Relaxed structures from a DFT study of interstitial Li at the In core of the Lomer edge dislocation in InP (F-43m)

They can include metastable forms and reference structures, such as a clean host or a free molecule. Learned potentials proposed many of the starting structures, and made any amorphous part.

The defect in the perfect supercell (In288LiP288, charge +1), relaxed in r2SCAN:
577
Lattice="21.7031 -20.4618 0 21.7031 20.4618 0 0 0 16.707" pbc="T T T"
P 21.7 -17.906 0
In 24.112 -17.054 0.001
P 16.879 -14.491 0
P 24.109 -14.496 0.001
In 19.291 -13.639 0
In 26.518 -13.647 0.004
P 12.057 -11.082 0
P 19.289 -11.082 0
P 26.506 -11.088 0.005
In 14.468 -10.229 0
In 21.699 -10.23 0.001
In 28.902 -10.223 0.034
P 14.468 -7.672 0
P 21.703 -7.673 0
In 9.646 -6.82 0
In 16.879 -6.82 0
In 24.112 -6.82 0.001
In 31.357 -6.826 0
P 9.645 -4.262 0
P 16.88 -4.262 0
P 24.114 -4.263 0
P 38.581 -4.268 0.003
In 4.824 -3.411 0
In 12.057 -3.411 0
In 19.291 -3.411 0
In 26.523 -3.409 0
In 33.741 -3.379 0.033
P 4.823 -0.852 0
P 12.057 -0.852 0
P 19.292 -0.853 -0.001
P 26.527 -0.853 0
P 40.993 -0.854 0
P 33.758 -0.832 0.005
In 0 -0.001 0.001
In 7.235 -0.001 0
In 14.468 -0.003 0
In 21.704 -0.002 0
In 28.936 0.002 0.001
In 36.174 0.01 0.004
P 7.235 2.559 0
P 14.469 2.558 0
P 21.705 2.557 0
P 28.939 2.558 0
P 36.172 2.564 0.001
In 9.647 3.407 0.001
In 24.117 3.409 0
In 31.348 3.414 0.001
In 38.584 3.415 0.001
P 9.65 5.972 0.003
P 24.117 5.967 0
P 31.349 5.97 0
In 19.298 6.816 0
In 26.529 6.82 0
In 33.761 6.823 0
P 26.527 9.378 -0.001
In 28.939 10.232 0
P 21.703 12.788 0
P 28.937 12.789 0
In 24.118 13.642 0
P 24.114 16.199 0
In 19.295 17.051 0.002
In 14.554 10.172 0.146
In 20.496 -17.051 2.089
P 20.495 -14.494 2.089
P 27.73 -14.496 2.089
In 15.674 -13.638 2.089
In 22.905 -13.642 2.09
P 15.674 -11.081 2.089
P 22.901 -11.084 2.091
P 30.15 -11.086 2.087
In 10.852 -10.23 2.088
In 18.084 -10.229 2.089
In 25.308 -10.23 2.096
P 10.851 -7.672 2.088
P 18.085 -7.672 2.089
P 25.322 -7.673 2.087
P 32.554 -7.672 2.091
In 13.263 -6.82 2.088
In 20.496 -6.821 2.088
In 27.732 -6.818 2.089
In 34.962 -6.824 2.082
P 6.028 -4.263 2.088
P 13.262 -4.262 2.088
P 20.498 -4.263 2.088
P 27.731 -4.262 2.088
P 34.971 -4.268 2.088
In 8.44 -3.411 2.088
In 15.674 -3.411 2.088
In 22.908 -3.411 2.088
In 30.14 -3.411 2.09
In 37.38 -3.404 2.091
P 1.205 -0.852 2.089
P 8.439 -0.853 2.088
P 15.674 -0.852 2.088
P 22.91 -0.853 2.088
P 30.144 -0.855 2.088
P 37.378 -0.85 2.089
In 3.618 -0.001 2.088
In 10.851 -0.003 2.088
In 18.086 -0.002 2.087
In 25.32 0 2.088
In 32.55 0.012 2.096
In 39.791 0.003 2.089
P 3.616 2.557 2.088
P 10.85 2.557 2.089
P 18.086 2.558 2.085
P 25.322 2.557 2.088
P 32.554 2.565 2.091
P 39.788 2.559 2.088
In 6.027 3.407 2.089
In 13.259 3.407 2.087
In 20.499 3.406 2.087
In 27.733 3.41 2.088
In 34.966 3.415 2.09
P 13.257 5.972 2.085
P 20.5 5.966 2.087
P 27.733 5.967 2.088
P 34.966 5.971 2.089
In 8.435 6.816 2.091
In 15.682 6.772 2.098
In 22.913 6.82 2.087
In 30.144 6.822 2.088
P 22.909 9.378 2.085
P 30.144 9.379 2.088
In 10.854 10.237 2.081
In 18.134 10.24 2.098
In 25.323 10.231 2.087
P 18.08 12.792 2.085
P 25.32 12.788 2.088
In 20.499 13.645 2.087
In 27.733 13.641 2.088
P 20.498 16.2 2.09
In 22.912 17.053 2.088
P 15.731 9.338 2.177
P 21.703 -17.903 4.177
In 24.114 -17.052 4.177
P 16.879 -14.493 4.177
P 24.114 -14.494 4.177
In 19.29 -13.64 4.177
In 26.523 -13.642 4.178
P 12.057 -11.082 4.177
P 19.289 -11.083 4.178
P 26.528 -11.084 4.176
In 14.468 -10.229 4.177
In 21.699 -10.23 4.18
In 28.937 -10.231 4.178
P 14.468 -7.672 4.177
P 21.704 -7.673 4.177
P 28.938 -7.674 4.176
In 9.646 -6.82 4.177
In 16.879 -6.82 4.177
In 24.114 -6.82 4.177
In 31.344 -6.817 4.182
P 9.645 -4.262 4.177
P 16.879 -4.262 4.177
P 24.115 -4.263 4.177
P 31.35 -4.263 4.177
P 38.585 -4.261 4.177
In 4.824 -3.41 4.177
In 12.057 -3.412 4.176
In 19.291 -3.412 4.176
In 26.524 -3.41 4.178
In 33.76 -3.41 4.178
P 4.822 -0.853 4.177
P 12.056 -0.853 4.177
P 19.292 -0.854 4.174
P 26.526 -0.853 4.177
P 33.762 -0.854 4.176
P 40.995 -0.851 4.177
In 0.001 0.002 4.177
In 7.234 -0.002 4.177
In 14.467 -0.002 4.176
In 21.704 -0.002 4.176
In 28.937 0 4.177
In 36.172 0.004 4.178
P 7.233 2.557 4.177
P 14.468 2.559 4.175
P 21.705 2.556 4.175
P 28.938 2.556 4.177
P 36.172 2.559 4.177
In 9.643 3.406 4.178
In 16.884 3.395 4.18
In 24.117 3.409 4.176
In 31.348 3.414 4.18
In 38.583 3.413 4.177
P 9.645 5.966 4.177
P 16.89 5.953 4.187
P 24.117 5.967 4.175
P 31.349 5.97 4.178
In 12.054 6.816 4.179
In 19.301 6.814 4.178
In 26.529 6.82 4.176
In 33.76 6.823 4.177
P 12.054 9.376 4.172
P 19.309 9.373 4.187
P 26.528 9.378 4.174
In 14.456 10.24 4.209
In 21.719 10.232 4.18
In 28.939 10.232 4.175
P 14.47 12.793 4.172
P 21.702 12.789 4.175
P 28.937 12.789 4.177
In 16.883 13.646 4.179
In 24.116 13.642 4.176
P 24.114 16.199 4.177
In 19.295 17.055 4.178
In 20.498 -17.05 6.265
P 20.497 -14.493 6.265
P 27.73 -14.496 6.265
In 15.674 -13.64 6.265
In 22.907 -13.641 6.265
P 15.673 -11.083 6.265
P 22.91 -11.083 6.265
P 30.142 -11.087 6.265
In 10.851 -10.23 6.265
In 18.083 -10.229 6.265
In 25.321 -10.231 6.265
In 32.547 -10.231 6.265
P 10.851 -7.672 6.265
P 18.086 -7.672 6.265
P 25.32 -7.674 6.265
P 32.556 -7.674 6.265
In 13.262 -6.82 6.265
In 20.497 -6.82 6.265
In 27.729 -6.82 6.265
In 34.963 -6.814 6.265
P 6.028 -4.262 6.265
P 13.262 -4.262 6.265
P 20.497 -4.262 6.265
P 27.733 -4.264 6.265
P 34.97 -4.261 6.265
In 8.44 -3.411 6.265
In 15.673 -3.411 6.265
In 22.908 -3.411 6.265
In 30.141 -3.408 6.265
In 37.381 -3.405 6.265
P 1.205 -0.852 6.265
P 8.439 -0.853 6.265
P 15.673 -0.851 6.265
P 22.909 -0.853 6.265
P 30.144 -0.853 6.265
P 37.379 -0.85 6.265
In 3.617 0 6.265
In 10.85 -0.003 6.265
In 18.087 -0.01 6.265
In 25.32 0 6.265
In 32.555 0 6.265
In 39.791 0.004 6.265
P 18.092 2.547 6.265
P 3.616 2.557 6.265
P 10.851 2.557 6.265
P 25.321 2.557 6.265
P 32.556 2.556 6.265
P 39.789 2.56 6.265
In 6.026 3.408 6.265
In 13.262 3.405 6.265
In 20.502 3.404 6.265
In 27.732 3.41 6.265
In 34.966 3.413 6.265
P 13.262 5.966 6.265
P 20.504 5.963 6.265
P 27.732 5.967 6.265
P 34.966 5.969 6.265
In 8.437 6.816 6.265
In 15.673 6.81 6.265
In 22.916 6.818 6.265
In 30.143 6.824 6.265
P 15.685 9.37 6.265
P 22.921 9.376 6.265
P 30.142 9.38 6.265
In 18.095 10.235 6.265
In 25.331 10.232 6.265
P 18.088 12.79 6.265
P 25.319 12.789 6.265
In 20.502 13.644 6.265
In 27.732 13.642 6.265
P 20.498 16.2 6.265
In 22.911 17.053 6.265
In 31.344 -6.817 8.348
In 16.884 3.395 8.35
P 16.89 5.953 8.343
P 19.309 9.373 8.343
In 14.456 10.24 8.32
In 21.719 10.232 8.35
P 21.703 -17.903 8.354
In 24.114 -17.052 8.353
P 16.879 -14.493 8.353
P 24.114 -14.494 8.353
In 19.29 -13.64 8.353
In 26.523 -13.642 8.352
P 12.057 -11.082 8.353
P 19.289 -11.083 8.352
P 26.528 -11.084 8.355
In 14.468 -10.229 8.353
In 21.699 -10.23 8.35
In 28.938 -10.231 8.352
P 14.468 -7.672 8.353
P 21.704 -7.673 8.353
P 28.938 -7.674 8.354
In 9.646 -6.82 8.353
In 16.879 -6.82 8.353
In 24.114 -6.82 8.354
P 9.645 -4.262 8.354
P 16.879 -4.262 8.353
P 24.115 -4.263 8.353
P 31.35 -4.263 8.354
P 38.585 -4.261 8.354
In 4.824 -3.41 8.354
In 12.057 -3.412 8.354
In 19.291 -3.412 8.354
In 26.524 -3.41 8.352
In 33.76 -3.41 8.352
P 4.822 -0.853 8.354
P 12.056 -0.853 8.353
P 19.292 -0.854 8.356
P 26.527 -0.853 8.353
P 33.762 -0.854 8.355
P 40.995 -0.851 8.353
In 0.001 0.002 8.353
In 7.234 -0.002 8.353
In 14.467 -0.002 8.354
In 21.704 -0.002 8.354
In 28.937 0 8.354
In 36.172 0.004 8.352
P 7.233 2.557 8.353
P 14.468 2.559 8.355
P 21.705 2.556 8.354
P 28.938 2.556 8.353
P 36.172 2.559 8.353
In 9.643 3.406 8.352
In 24.117 3.409 8.354
In 31.348 3.414 8.351
In 38.583 3.413 8.353
P 9.645 5.966 8.354
P 24.117 5.967 8.354
P 31.349 5.97 8.352
In 12.054 6.816 8.351
In 19.301 6.814 8.352
In 26.529 6.82 8.354
In 33.76 6.823 8.353
P 12.054 9.376 8.358
P 26.528 9.378 8.356
In 28.94 10.232 8.355
P 14.47 12.792 8.358
P 21.702 12.789 8.355
P 28.937 12.789 8.353
In 16.883 13.646 8.351
In 24.116 13.642 8.354
P 24.114 16.199 8.354
In 19.295 17.055 8.352
In 20.496 -17.051 10.441
P 20.495 -14.494 10.441
P 27.73 -14.496 10.441
In 15.674 -13.638 10.441
In 22.905 -13.642 10.44
P 15.674 -11.082 10.441
P 22.901 -11.084 10.439
P 30.15 -11.086 10.443
In 10.852 -10.23 10.442
In 18.084 -10.229 10.441
In 25.308 -10.23 10.434
P 10.851 -7.672 10.442
P 18.085 -7.672 10.441
P 25.322 -7.673 10.442
P 32.554 -7.673 10.439
In 13.263 -6.82 10.442
In 20.496 -6.821 10.441
In 27.732 -6.818 10.441
In 34.962 -6.825 10.449
P 6.028 -4.263 10.442
P 13.262 -4.262 10.442
P 20.498 -4.263 10.442
P 27.731 -4.263 10.442
P 34.971 -4.269 10.443
In 8.44 -3.411 10.442
In 15.674 -3.411 10.442
In 22.908 -3.411 10.441
In 30.14 -3.412 10.441
In 37.38 -3.404 10.439
P 1.205 -0.852 10.442
P 8.439 -0.853 10.442
P 15.674 -0.852 10.442
P 22.91 -0.853 10.442
P 30.145 -0.855 10.443
P 37.378 -0.85 10.441
In 3.618 -0.001 10.442
In 10.851 -0.003 10.442
In 18.086 -0.002 10.443
In 25.32 0 10.441
In 32.55 0.012 10.435
In 39.791 0.003 10.441
P 3.616 2.557 10.442
P 10.85 2.557 10.441
P 18.086 2.558 10.445
P 25.322 2.557 10.442
P 32.554 2.565 10.439
P 39.788 2.559 10.442
In 6.027 3.407 10.441
In 13.26 3.407 10.444
In 20.5 3.406 10.442
In 27.733 3.41 10.441
In 34.966 3.415 10.44
P 13.258 5.973 10.445
P 20.5 5.966 10.443
P 27.733 5.967 10.442
P 34.966 5.971 10.441
In 8.435 6.816 10.439
In 15.682 6.772 10.432
In 22.913 6.82 10.442
In 30.144 6.822 10.442
P 15.732 9.338 10.352
P 22.909 9.378 10.445
P 30.144 9.379 10.442
In 10.854 10.237 10.45
In 18.134 10.24 10.432
In 25.323 10.231 10.444
P 18.08 12.792 10.445
P 25.32 12.788 10.442
In 20.5 13.645 10.444
In 27.733 13.641 10.442
P 20.498 16.2 10.441
In 22.912 17.053 10.442
In 14.556 10.17 12.384
P 21.701 -17.906 12.53
In 24.112 -17.055 12.529
P 16.879 -14.491 12.53
P 24.109 -14.496 12.529
In 19.291 -13.639 12.53
In 26.518 -13.647 12.526
P 12.057 -11.082 12.53
P 19.289 -11.082 12.53
P 26.506 -11.088 12.525
In 14.468 -10.229 12.53
In 21.699 -10.23 12.529
In 28.902 -10.223 12.497
P 14.468 -7.672 12.53
P 21.703 -7.673 12.53
P 28.943 -7.67 12.534
In 9.646 -6.82 12.53
In 16.879 -6.82 12.53
In 24.112 -6.82 12.529
In 31.357 -6.826 12.53
P 9.645 -4.262 12.53
P 16.88 -4.262 12.53
P 24.114 -4.263 12.53
P 31.348 -4.27 12.534
P 38.581 -4.269 12.527
In 4.824 -3.41 12.53
In 12.057 -3.411 12.53
In 19.291 -3.411 12.53
In 26.523 -3.409 12.53
In 33.741 -3.38 12.497
P 4.823 -0.852 12.53
P 12.057 -0.852 12.53
P 19.293 -0.853 12.531
P 26.527 -0.853 12.53
P 40.993 -0.854 12.53
P 33.758 -0.833 12.525
In 0 -0.001 12.53
In 7.235 -0.001 12.53
In 14.468 -0.003 12.53
In 21.704 -0.002 12.53
In 28.936 0.002 12.529
In 36.174 0.01 12.526
P 7.235 2.559 12.53
P 14.469 2.558 12.53
P 21.705 2.557 12.53
P 28.939 2.558 12.53
P 36.172 2.564 12.53
In 9.647 3.407 12.529
In 16.881 3.407 12.534
In 24.117 3.409 12.53
In 31.348 3.414 12.529
In 38.584 3.415 12.529
P 9.65 5.972 12.527
P 16.881 5.972 12.537
P 24.117 5.967 12.53
P 31.349 5.97 12.53
In 12.061 6.826 12.539
In 19.298 6.816 12.53
In 26.529 6.82 12.53
In 33.761 6.823 12.53
P 19.289 9.376 12.537
P 26.527 9.378 12.531
In 21.707 10.231 12.534
In 28.939 10.232 12.53
P 21.703 12.788 12.53
P 28.937 12.789 12.53
In 16.877 13.637 12.538
In 24.118 13.642 12.53
P 24.114 16.199 12.53
In 19.295 17.051 12.529
P 12.076 9.405 12.564
P 14.45 12.762 12.563
In 20.5 -17.048 14.619
P 20.496 -14.492 14.619
P 27.714 -14.507 14.618
In 15.674 -13.639 14.619
In 22.906 -13.641 14.619
P 15.673 -11.082 14.619
P 22.904 -11.084 14.619
P 30.031 -11.124 14.619
In 32.379 -10.293 14.619
In 10.852 -10.23 14.619
In 18.084 -10.229 14.619
In 25.311 -10.229 14.619
P 10.851 -7.672 14.619
P 18.086 -7.672 14.618
P 25.319 -7.673 14.618
P 32.592 -7.701 14.619
In 13.263 -6.82 14.619
In 20.496 -6.82 14.619
In 27.726 -6.818 14.618
In 34.966 -6.638 14.619
P 6.028 -4.263 14.619
P 13.263 -4.262 14.619
P 20.497 -4.263 14.618
P 27.732 -4.263 14.618
P 34.966 -4.147 14.619
In 8.44 -3.411 14.619
In 15.674 -3.411 14.619
In 22.907 -3.41 14.618
In 30.139 -3.406 14.618
In 37.416 -3.379 14.618
P 1.203 -0.854 14.619
P 8.439 -0.852 14.619
P 15.674 -0.852 14.619
P 22.91 -0.853 14.618
P 30.143 -0.852 14.619
P 37.383 -0.832 14.619
In 3.615 -0.005 14.619
In 10.85 -0.003 14.619
In 18.086 -0.003 14.618
In 25.32 0 14.618
In 32.55 0.009 14.619
In 39.798 0.012 14.619
P 3.611 2.552 14.618
P 10.85 2.558 14.619
P 18.089 2.557 14.618
P 25.322 2.557 14.618
P 32.554 2.563 14.619
P 39.791 2.565 14.619
In 6.021 3.397 14.619
In 13.262 3.4 14.618
In 20.501 3.407 14.618
In 27.733 3.41 14.618
In 34.966 3.415 14.619
P 13.263 5.963 14.619
P 20.499 5.967 14.618
P 27.733 5.967 14.618
P 34.966 5.971 14.619
In 8.423 6.773 14.619
In 15.665 6.825 14.618
In 22.913 6.818 14.618
In 30.144 6.823 14.619
P 15.637 9.404 14.619
P 22.911 9.376 14.619
P 30.144 9.38 14.618
In 18.078 10.237 14.619
In 25.324 10.231 14.619
Li 13.258 11.08 14.615
P 18.089 12.79 14.619
P 25.32 12.788 14.619
In 20.506 13.644 14.618
In 27.733 13.641 14.618
P 20.496 16.199 14.619
In 22.91 17.051 14.619
P 28.943 -7.67 16.703
P 31.348 -4.269 16.703
In 16.88 3.407 16.703
P 16.881 5.971 16.7
In 12.06 6.826 16.699
P 12.076 9.405 16.674
P 19.289 9.376 16.7
In 21.707 10.231 16.703
P 14.45 12.763 16.675
In 16.877 13.637 16.699
